Relaxed structures from a DFT study of RuCp2 adsorbed on TiN(111), with a full layer of NH in the places of the next N

They can include metastable forms and reference structures, such as a clean host or a free molecule. Learned potentials proposed many of the starting structures, and made any amorphous part.

A slab (C10H22N48O12RuTi48), relaxed in r2SCAN+rVV10 with the first 48 atoms held:
141
Lattice="10.3475 0 0 -5.1737 8.9612 0 0 0 31" pbc="T T F"
O 1.725 0 5
O 6.898 0 5
O -0.862 1.494 5
O 4.311 1.494 5
O 1.725 2.987 5
O 6.898 2.987 5
O -0.862 4.481 5
O 4.311 4.481 5
O -3.449 5.974 5
O 1.725 5.974 5
O -0.862 7.468 5
O 4.311 7.468 5
Ti 3.449 0 5.95
Ti 8.623 0 5.95
Ti 0.862 1.494 5.95
Ti 6.036 1.494 5.95
Ti -1.725 2.987 5.95
Ti 3.449 2.987 5.95
Ti 0.862 4.481 5.95
Ti 6.036 4.481 5.95
Ti -1.725 5.974 5.95
Ti 3.449 5.974 5.95
Ti -4.311 7.468 5.95
Ti 0.862 7.468 5.95
N 0 0 7.17
N 5.174 0 7.17
N 2.587 1.494 7.17
N 7.761 1.494 7.17
N 0 2.987 7.17
N 5.174 2.987 7.17
N -2.587 4.481 7.17
N 2.587 4.481 7.17
N 0 5.974 7.17
N 5.174 5.974 7.17
N -2.587 7.468 7.17
N 2.587 7.468 7.17
Ti 1.725 0 8.389
Ti 6.898 0 8.389
Ti -0.862 1.494 8.389
Ti 4.311 1.494 8.389
Ti 1.725 2.987 8.389
Ti 6.898 2.987 8.389
Ti -0.862 4.481 8.389
Ti 4.311 4.481 8.389
Ti -3.449 5.974 8.389
Ti 1.725 5.974 8.389
Ti -0.862 7.468 8.389
Ti 4.311 7.468 8.389
N 3.449 0.001 9.612
N 8.624 0.001 9.611
N 0.863 1.493 9.613
N 6.035 1.494 9.611
N -1.724 2.986 9.609
N 3.448 2.987 9.611
N 0.863 4.48 9.61
N 6.035 4.481 9.61
N -1.724 5.974 9.609
N 3.45 5.975 9.611
N -4.312 7.469 9.612
N 0.863 7.469 9.61
Ti 5.174 0.001 10.834
Ti 10.346 -0.001 10.841
Ti 2.59 1.495 10.842
Ti 7.762 1.494 10.834
Ti 0 2.989 10.835
Ti 5.174 2.988 10.835
Ti 2.587 4.481 10.836
Ti 7.758 4.481 10.829
Ti 0.003 5.978 10.828
Ti 5.175 5.975 10.835
Ti -2.586 7.468 10.834
Ti 2.588 7.469 10.835
N 6.897 2.988 12.048
N -0.862 4.482 12.042
N 1.725 5.977 12.048
N 6.897 5.974 12.049
N -0.86 7.47 12.049
N 1.725 0 12.056
N 6.9 0 12.051
N -0.863 1.493 12.055
N 4.31 1.494 12.055
N 1.726 2.988 12.055
N 4.311 4.479 12.052
N 4.313 7.47 12.055
Ti 3.45 0.002 13.293
Ti 8.625 0.008 13.298
Ti 0.862 1.503 13.292
Ti 6.03 1.497 13.274
Ti 3.45 2.994 13.298
Ti 8.62 2.988 13.276
Ti 0.87 4.488 13.276
Ti 6.041 4.483 13.284
Ti -1.718 5.969 13.268
Ti 3.457 5.985 13.275
Ti -4.306 7.472 13.293
Ti 0.864 7.468 13.283
N -0.003 2.995 14.339
N -2.583 7.463 14.346
N 0.002 0.002 14.362
N 2.587 1.494 14.362
N 7.758 1.497 14.358
N 5.176 2.989 14.359
N -2.582 4.481 14.354
N 2.588 4.486 14.358
N 0 5.971 14.354
N 5.176 5.975 14.36
N 2.585 7.468 14.358
N 0 8.96 14.359
H -0.07 3.087 15.344
H -2.53 7.35 15.35
H 0.045 0.008 15.377
H 2.549 1.449 15.376
H 7.687 1.509 15.37
H 5.176 2.973 15.373
H -2.581 4.476 15.369
H 2.596 4.543 15.371
H 5.146 5.914 15.372
H -0.015 5.96 15.369
H 2.584 7.455 15.373
H 0.056 8.947 15.372
H -0.777 1.622 16.699
H 1.56 2.966 16.662
H -4.136 7.444 16.738
H -1.794 8.783 16.72
C 1.019 2.663 17.547
C -0.222 1.949 17.567
C -3.589 7.774 17.609
C -2.346 8.485 17.6
Ru 1.306 0.754 18.556
C -0.594 1.751 18.932
C 1.41 2.903 18.9
C -3.973 7.58 18.971
C -1.967 8.728 18.956
H 2.301 3.422 19.219
H 4.098 0.28 19.282
H 8.865 1.248 19.28
H 5.484 7.073 19.311
C 0.415 2.339 19.755
C -2.973 8.17 19.803
H 0.421 2.358 20.834
H -2.974 8.186 20.882

A slab (C10H22N48O12RuTi48), relaxed in r2SCAN+rVV10 with the first 48 atoms held:
141
Lattice="10.3475 0 0 -5.1737 8.9612 0 0 0 31" pbc="T T F"
O 1.725 0 5
O 6.898 0 5
O -0.862 1.494 5
O 4.311 1.494 5
O 1.725 2.987 5
O 6.898 2.987 5
O -0.862 4.481 5
O 4.311 4.481 5
O -3.449 5.974 5
O 1.725 5.974 5
O -0.862 7.468 5
O 4.311 7.468 5
Ti 3.449 0 5.95
Ti 8.623 0 5.95
Ti 0.862 1.494 5.95
Ti 6.036 1.494 5.95
Ti -1.725 2.987 5.95
Ti 3.449 2.987 5.95
Ti 0.862 4.481 5.95
Ti 6.036 4.481 5.95
Ti -1.725 5.974 5.95
Ti 3.449 5.974 5.95
Ti -4.311 7.468 5.95
Ti 0.862 7.468 5.95
N 0 0 7.17
N 5.174 0 7.17
N 2.587 1.494 7.17
N 7.761 1.494 7.17
N 0 2.987 7.17
N 5.174 2.987 7.17
N -2.587 4.481 7.17
N 2.587 4.481 7.17
N 0 5.974 7.17
N 5.174 5.974 7.17
N -2.587 7.468 7.17
N 2.587 7.468 7.17
Ti 1.725 0 8.389
Ti 6.898 0 8.389
Ti -0.862 1.494 8.389
Ti 4.311 1.494 8.389
Ti 1.725 2.987 8.389
Ti 6.898 2.987 8.389
Ti -0.862 4.481 8.389
Ti 4.311 4.481 8.389
Ti -3.449 5.974 8.389
Ti 1.725 5.974 8.389
Ti -0.862 7.468 8.389
Ti 4.311 7.468 8.389
N 3.449 0.001 9.611
N 8.623 0 9.609
N 0.863 1.495 9.61
N 6.036 1.494 9.612
N -1.725 2.988 9.611
N 3.45 2.988 9.612
N 0.862 4.481 9.611
N 6.036 4.48 9.613
N -1.725 5.974 9.611
N 3.449 5.973 9.61
N -4.311 7.467 9.609
N 0.861 7.468 9.61
Ti 0.003 0.004 10.828
Ti 5.175 0 10.835
Ti 2.587 1.495 10.836
Ti 7.762 1.494 10.834
Ti 0 2.988 10.833
Ti 5.173 2.986 10.842
Ti -2.583 4.482 10.841
Ti 2.588 4.481 10.835
Ti 0 5.975 10.835
Ti 5.174 5.975 10.835
Ti -2.587 7.468 10.835
Ti 2.584 7.469 10.829
N 1.725 0.002 12.049
N 6.897 0 12.049
N -0.861 1.495 12.049
N 1.724 5.975 12.048
N 4.311 7.469 12.042
N 4.313 1.495 12.056
N 1.727 2.987 12.052
N 6.899 2.986 12.056
N -0.864 4.481 12.055
N 4.311 4.479 12.056
N -3.448 5.974 12.054
N -0.863 7.466 12.052
Ti 3.456 0.01 13.276
Ti 0.863 1.494 13.284
Ti 6.041 1.496 13.294
Ti -1.725 2.99 13.292
Ti 3.45 2.994 13.3
Ti 0.855 4.483 13.273
Ti 6.036 4.49 13.292
Ti -1.724 5.981 13.296
Ti 3.447 5.974 13.278
Ti -4.303 7.475 13.276
Ti 0.868 7.469 13.283
Ti 3.456 8.955 13.268
N 7.765 1.488 14.345
N 5.171 5.983 14.34
N 5.176 -0.001 14.359
N 2.585 1.494 14.359
N -0.001 2.986 14.359
N 5.176 2.988 14.361
N 2.583 4.483 14.358
N 7.759 4.481 14.362
N 0.002 5.976 14.358
N -2.586 7.473 14.358
N 2.591 7.467 14.354
N 5.173 8.958 14.354
H 7.83 1.383 15.349
H 5.113 6.075 15.346
H 2.583 1.478 15.373
H 0.043 2.974 15.373
H 5.225 2.984 15.376
H 7.716 4.449 15.377
H 2.498 4.498 15.369
H 0 5.96 15.373
H -2.582 7.514 15.371
H 2.591 7.463 15.369
H -0.035 8.889 15.37
H 5.159 8.946 15.369
H 4.35 4.553 16.594
H 6.192 1.418 16.668
H 8.491 2.825 16.785
H 6.649 5.948 16.795
C 4.831 4.849 17.515
C 6.692 1.74 17.571
C 7.912 2.486 17.633
C 6.051 5.591 17.622
Ru 6.317 3.644 18.558
C 4.367 4.575 18.838
C 6.257 1.495 18.909
C 8.227 2.7 19.01
C 6.335 5.775 19.009
H 3.469 4.034 19.094
H 5.369 0.953 19.197
H -1.259 3.229 19.388
H -3.162 6.299 19.418
C 7.205 2.088 19.798
C 5.296 5.146 19.761
H 5.223 5.113 20.837
H 7.159 2.074 20.876

A slab (C10H22N48O12RuTi48), relaxed in r2SCAN+rVV10 with the first 48 atoms held:
141
Lattice="10.3475 0 0 -5.1737 8.9612 0 0 0 31" pbc="T T F"
O 1.725 0 5
O 6.898 0 5
O -0.862 1.494 5
O 4.311 1.494 5
O 1.725 2.987 5
O 6.898 2.987 5
O -0.862 4.481 5
O 4.311 4.481 5
O -3.449 5.974 5
O 1.725 5.974 5
O -0.862 7.468 5
O 4.311 7.468 5
Ti 3.449 0 5.95
Ti 8.623 0 5.95
Ti 0.862 1.494 5.95
Ti 6.036 1.494 5.95
Ti -1.725 2.987 5.95
Ti 3.449 2.987 5.95
Ti 0.862 4.481 5.95
Ti 6.036 4.481 5.95
Ti -1.725 5.974 5.95
Ti 3.449 5.974 5.95
Ti -4.311 7.468 5.95
Ti 0.862 7.468 5.95
N 0 0 7.17
N 5.174 0 7.17
N 2.587 1.494 7.17
N 7.761 1.494 7.17
N 0 2.987 7.17
N 5.174 2.987 7.17
N -2.587 4.481 7.17
N 2.587 4.481 7.17
N 0 5.974 7.17
N 5.174 5.974 7.17
N -2.587 7.468 7.17
N 2.587 7.468 7.17
Ti 1.725 0 8.389
Ti 6.898 0 8.389
Ti -0.862 1.494 8.389
Ti 4.311 1.494 8.389
Ti 1.725 2.987 8.389
Ti 6.898 2.987 8.389
Ti -0.862 4.481 8.389
Ti 4.311 4.481 8.389
Ti -3.449 5.974 8.389
Ti 1.725 5.974 8.389
Ti -0.862 7.468 8.389
Ti 4.311 7.468 8.389
N 3.449 -0.001 9.611
N 8.623 0.001 9.611
N 0.861 1.493 9.61
N 6.037 1.495 9.611
N -1.726 2.988 9.612
N 3.45 2.987 9.609
N 0.861 4.481 9.609
N 6.037 4.481 9.613
N -1.726 5.973 9.612
N 3.45 5.975 9.609
N -4.311 7.467 9.611
N 0.862 7.468 9.61
Ti 0.001 0.002 10.833
Ti 5.175 0 10.834
Ti 2.586 1.497 10.829
Ti 7.76 1.496 10.84
Ti 0.002 2.987 10.834
Ti 5.173 2.985 10.836
Ti -2.588 4.481 10.848
Ti 2.587 4.481 10.825
Ti 0.002 5.976 10.834
Ti 5.174 5.978 10.836
Ti -2.588 7.467 10.84
Ti 2.587 7.466 10.83
N 4.314 1.494 12.048
N 1.724 2.986 12.046
N 4.312 4.481 12.045
N 1.724 5.976 12.046
N 4.314 7.468 12.049
N 1.722 0 12.05
N 6.897 0.001 12.051
N -0.861 1.495 12.052
N 6.898 2.986 12.062
N -0.864 4.481 12.053
N -3.45 5.975 12.062
N -0.861 7.467 12.052
Ti 3.455 0.014 13.269
Ti 0.864 1.489 13.285
Ti 6.041 1.506 13.299
Ti -1.718 2.988 13.3
Ti 3.441 2.994 13.268
Ti 0.862 4.485 13.269
Ti 6.043 4.484 13.297
Ti -1.718 5.982 13.297
Ti 3.441 5.973 13.269
Ti -4.308 7.462 13.3
Ti 0.863 7.48 13.287
Ti 3.455 8.955 13.273
N 5.173 0.005 14.359
N 2.588 1.496 14.353
N 7.767 1.486 14.353
N 0.004 2.988 14.355
N 5.165 2.991 14.358
N -2.58 4.482 14.363
N 2.586 4.481 14.352
N 0.003 5.976 14.356
N 5.166 5.97 14.358
N -2.58 7.477 14.35
N 2.587 7.466 14.353
N -5.173 8.959 14.36
H 5.165 0.003 15.374
H 7.817 1.386 15.36
H 2.584 1.481 15.367
H 0.053 3.005 15.368
H 5.013 3.012 15.36
H -2.578 4.489 15.38
H 2.567 4.471 15.367
H 0.045 5.93 15.368
H 5.025 5.913 15.361
H 2.586 7.457 15.368
H -2.524 7.572 15.358
H 5.166 8.949 15.375
H 6.649 2.718 16.41
H 6.623 6.337 16.419
H -1.124 2.696 17.166
H -1.143 6.37 17.155
C 7.001 2.715 17.431
C -3.364 6.338 17.437
C 8.374 2.711 17.832
C -1.988 6.349 17.828
H 5.119 2.723 18.645
C 6.198 2.723 18.612
Ru 7.416 4.527 18.569
C 6.189 6.326 18.624
H 5.111 6.321 18.665
C 8.418 2.719 19.26
C -1.933 6.34 19.255
C 7.073 2.725 19.742
C -3.275 6.325 19.747
H -1.038 2.713 19.867
H -1.037 6.35 19.856
H 6.771 2.728 20.778
H -3.569 6.32 20.785

A slab (C10H22N48O12RuTi48), relaxed in rev-vdW-DF2 with the first 48 atoms held:
141
Lattice="10.362 0 0 -5.181 8.9737 0 0 0 31.0434" pbc="T T F"
O 1.727 0 5.007
O 6.908 0 5.007
O -0.863 1.496 5.007
O 4.317 1.496 5.007
O 1.727 2.991 5.007
O 6.908 2.991 5.007
O -0.863 4.487 5.007
O 4.317 4.487 5.007
O -3.454 5.982 5.007
O 1.727 5.982 5.007
O -0.863 7.479 5.007
O 4.317 7.479 5.007
Ti 3.454 0 5.958
Ti 8.635 0 5.958
Ti 0.863 1.496 5.958
Ti 6.045 1.496 5.958
Ti -1.727 2.991 5.958
Ti 3.454 2.991 5.958
Ti 0.863 4.487 5.958
Ti 6.045 4.487 5.958
Ti -1.727 5.982 5.958
Ti 3.454 5.982 5.958
Ti -4.317 7.479 5.958
Ti 0.863 7.479 5.958
N 0 0 7.18
N 5.181 0 7.18
N 2.591 1.496 7.18
N 7.772 1.496 7.18
N 0 2.991 7.18
N 5.181 2.991 7.18
N -2.591 4.487 7.18
N 2.591 4.487 7.18
N 0 5.982 7.18
N 5.181 5.982 7.18
N -2.591 7.479 7.18
N 2.591 7.479 7.18
Ti 1.727 0 8.401
Ti 6.908 0 8.401
Ti -0.863 1.496 8.401
Ti 4.317 1.496 8.401
Ti 1.727 2.991 8.401
Ti 6.908 2.991 8.401
Ti -0.863 4.487 8.401
Ti 4.317 4.487 8.401
Ti -3.454 5.982 8.401
Ti 1.727 5.982 8.401
Ti -0.863 7.479 8.401
Ti 4.317 7.479 8.401
N 3.454 0.001 9.624
N 8.636 0.001 9.625
N 0.864 1.495 9.625
N 6.044 1.496 9.624
N -1.726 2.991 9.623
N 3.454 2.992 9.624
N 0.864 4.487 9.623
N 6.044 4.488 9.623
N -1.727 5.983 9.623
N 3.455 5.984 9.624
N -4.318 7.479 9.625
N 0.864 7.48 9.623
Ti 5.182 0.002 10.849
Ti 5.181 2.993 10.849
Ti -2.592 4.489 10.846
Ti 2.591 4.488 10.85
Ti 0.003 5.987 10.845
Ti -0.001 0.001 10.858
Ti 2.594 1.498 10.855
Ti 7.773 1.498 10.851
Ti 0 2.993 10.851
Ti 5.182 5.984 10.851
Ti -2.589 7.479 10.851
Ti 2.591 7.48 10.852
N 1.727 0 12.071
N 6.91 0 12.068
N -0.864 1.496 12.072
N 4.316 1.497 12.069
N 1.729 2.992 12.069
N 6.908 2.993 12.064
N -0.864 4.488 12.06
N 4.317 4.487 12.067
N -3.455 5.983 12.067
N 1.728 5.986 12.065
N -0.862 7.48 12.065
N 4.319 7.48 12.072
Ti 3.453 0.003 13.304
Ti 8.636 0.006 13.313
Ti 0.864 1.504 13.306
Ti 6.037 1.498 13.288
Ti -1.728 2.991 13.297
Ti 3.454 2.998 13.308
Ti 0.871 4.496 13.288
Ti 6.05 4.487 13.297
Ti -1.721 5.977 13.287
Ti 3.459 5.992 13.293
Ti -4.312 7.479 13.31
Ti 0.863 7.481 13.3
N 0.002 0.002 14.385
N 5.18 0 14.384
N 2.589 1.497 14.387
N 7.768 1.498 14.383
N 0.001 3 14.367
N 5.183 2.993 14.384
N -2.586 4.486 14.381
N 2.591 4.492 14.383
N 0 5.981 14.38
N 5.183 5.982 14.384
N -2.586 7.476 14.374
N 2.589 7.48 14.385
H 0.036 0 15.409
H 2.56 1.47 15.411
H 7.675 1.51 15.403
H 5.183 2.981 15.408
H -0.026 3.093 15.384
H -2.589 4.484 15.406
H 2.592 4.52 15.407
H 5.146 5.905 15.405
H -0.01 5.97 15.405
H -2.518 7.4 15.39
H 2.586 7.466 15.409
H 0.022 8.969 15.408
H -0.873 1.582 16.584
H -4.223 7.395 16.661
H 1.43 2.939 17.052
H -1.923 8.771 17.09
C -0.467 1.83 17.562
C -3.814 7.668 17.632
C 0.752 2.549 17.81
C -2.597 8.395 17.858
Ru 0.909 0.555 18.682
C 9.309 1.506 18.83
C 5.975 7.358 18.908
H 8.376 0.969 18.981
H 5.053 6.806 19.076
C 0.914 2.669 19.23
C -2.421 8.533 19.275
H 1.735 3.168 19.739
H 3.591 0.054 19.77
C -0.2 2.023 19.86
C -3.528 7.892 19.924
H -0.373 1.948 20.93
H -3.683 7.817 20.997

A slab (C10H22N48O12RuTi48), relaxed in vdW-DF2 with the first 48 atoms held:
141
Lattice="10.6041 0 0 -5.3021 9.1834 0 0 0 31.7688" pbc="T T F"
O 1.768 0 5.124
O 7.069 0 5.124
O -0.883 1.531 5.124
O 4.418 1.531 5.124
O 1.768 3.061 5.124
O 7.069 3.061 5.124
O -0.883 4.592 5.124
O 4.418 4.592 5.124
O -3.535 6.122 5.124
O 1.768 6.122 5.124
O -0.883 7.653 5.124
O 4.418 7.653 5.124
Ti 3.534 0 6.098
Ti 8.837 0 6.098
Ti 0.883 1.531 6.098
Ti 6.186 1.531 6.098
Ti -1.768 3.061 6.098
Ti 3.534 3.061 6.098
Ti 0.883 4.592 6.098
Ti 6.186 4.592 6.098
Ti -1.768 6.122 6.098
Ti 3.534 6.122 6.098
Ti -4.418 7.653 6.098
Ti 0.883 7.653 6.098
N 0 0 7.348
N 5.302 0 7.348
N 2.651 1.531 7.348
N 7.953 1.531 7.348
N 0 3.061 7.348
N 5.302 3.061 7.348
N -2.651 4.592 7.348
N 2.651 4.592 7.348
N 0 6.122 7.348
N 5.302 6.122 7.348
N -2.651 7.653 7.348
N 2.651 7.653 7.348
Ti 1.768 0 8.597
Ti 7.069 0 8.597
Ti -0.883 1.531 8.597
Ti 4.418 1.531 8.597
Ti 1.768 3.061 8.597
Ti 7.069 3.061 8.597
Ti -0.883 4.592 8.597
Ti 4.418 4.592 8.597
Ti -3.535 6.122 8.597
Ti 1.768 6.122 8.597
Ti -0.883 7.653 8.597
Ti 4.418 7.653 8.597
N 3.534 0.001 9.848
N 8.837 0.001 9.848
N 0.884 1.53 9.849
N 6.185 1.531 9.848
N -1.767 3.061 9.847
N 3.534 3.061 9.848
N 0.884 4.592 9.847
N 6.185 4.592 9.847
N -1.767 6.123 9.846
N 3.535 6.123 9.848
N -4.419 7.654 9.848
N 0.884 7.654 9.847
Ti 5.303 0.001 11.101
Ti 10.603 0 11.109
Ti 2.654 1.533 11.107
Ti 7.954 1.532 11.104
Ti -0.001 3.063 11.104
Ti 5.302 3.062 11.102
Ti -2.653 4.593 11.099
Ti 2.652 4.592 11.102
Ti 0.002 6.126 11.098
Ti 5.303 6.123 11.102
Ti -2.651 7.654 11.102
Ti 2.65 7.654 11.105
N 1.767 0 12.348
N 7.07 -0.001 12.347
N 4.418 1.531 12.348
N 9.72 1.53 12.35
N 1.768 3.061 12.348
N 7.069 3.062 12.344
N -0.885 4.593 12.339
N 4.418 4.59 12.346
N 1.767 6.123 12.344
N 7.068 6.122 12.344
N -0.882 7.654 12.343
N 4.418 7.653 12.349
Ti 3.534 0.001 13.615
Ti 8.838 0.005 13.626
Ti 0.884 1.536 13.622
Ti 6.179 1.532 13.606
Ti 3.535 3.067 13.625
Ti 8.835 3.061 13.612
Ti 0.89 4.599 13.605
Ti 6.19 4.592 13.613
Ti -1.763 6.117 13.603
Ti 3.539 6.131 13.609
Ti -4.415 7.654 13.62
Ti 0.883 7.655 13.618
N 0.002 0 14.698
N 2.65 1.53 14.7
N 7.95 1.532 14.696
N -0.002 3.068 14.682
N 5.302 3.062 14.697
N -2.649 4.59 14.694
N 2.651 4.595 14.697
N -0.001 6.12 14.694
N 5.303 6.121 14.696
N -2.648 7.649 14.685
N 2.65 7.653 14.698
N -0.002 9.182 14.698
H 5.313 -0.001 15.717
H 2.643 1.499 15.72
H 7.896 1.54 15.714
H -0.028 3.132 15.696
H 5.307 3.055 15.717
H -2.648 4.59 15.714
H 2.648 4.616 15.716
H -0.01 6.11 15.713
H 5.278 6.071 15.714
H -2.609 7.595 15.699
H 2.646 7.643 15.718
H -5.278 9.178 15.717
H -0.896 1.625 17.106
H 6.27 7.48 17.132
H 1.487 2.882 17.368
H -1.969 8.742 17.523
C -0.415 1.885 18.036
C -3.906 7.743 18.086
C 0.851 2.553 18.175
C -2.65 8.413 18.294
Ru 1.005 0.518 19.124
C -0.934 1.641 19.352
C 6.124 7.471 19.374
H 8.729 1.168 19.584
C 1.111 2.721 19.578
H 5.189 6.965 19.555
C -2.451 8.553 19.709
H 1.975 3.201 20.008
H -1.595 9.001 20.187
C 0.008 2.157 20.305
C -3.583 7.972 20.377
H -0.1 2.139 21.378
H -3.725 7.908 21.443
